Relaxed crystal structures

NaLaSe2 (R-3m), relaxed in r2SCAN+rVV10:
{"group": "R-3m", "cell": {"a": 4.351, "c": 20.519}, "sites": [["Na", "3a", 0, 0, 0], ["La", "3b", 0, 0, 0.5], ["Se", "6c", 0, 0, 0.2474]]}

KLaSe2 (R-3m), relaxed in r2SCAN+rVV10:
{"group": "R-3m", "cell": {"a": 4.417, "c": 22.603}, "sites": [["K", "3a", 0, 0, 0], ["La", "3b", 0, 0, 0.5], ["Se", "6c", 0, 0, 0.2386]]}

RbLaSe2 (R-3m), relaxed in r2SCAN+rVV10:
{"group": "R-3m", "cell": {"a": 4.44, "c": 23.637}, "sites": [["Rb", "3a", 0, 0, 0], ["La", "3b", 0, 0, 0.5], ["Se", "6c", 0, 0, 0.235]]}

LaRhSe (F-43m), relaxed in r2SCAN+rVV10:
{"group": "F-43m", "cell": {"a": 6.487}, "sites": [["La", "4a", 0, 0, 0], ["Se", "4b", 0.5, 0.5, 0.5], ["Rh", "4c", 0.25, 0.25, 0.25]]}

La3PSe3 (Pm-3m), relaxed in r2SCAN+rVV10:
{"group": "Pm-3m", "cell": {"a": 6.031}, "sites": [["La", "3c", 0, 0.5, 0.5], ["P", "1b", 0.5, 0.5, 0.5], ["Se", "3d", 0.5, 0, 0]]}

KLaSe2 (P63/mmc), relaxed in r2SCAN+rVV10:
{"group": "P6_3/mmc", "cell": {"a": 4.402, "c": 15.245}, "sites": [["La", "2a", 0, 0, 0], ["K", "2c", "1/3", "2/3", 0.25], ["Se", "4f", "1/3", "2/3", 0.6072]]}
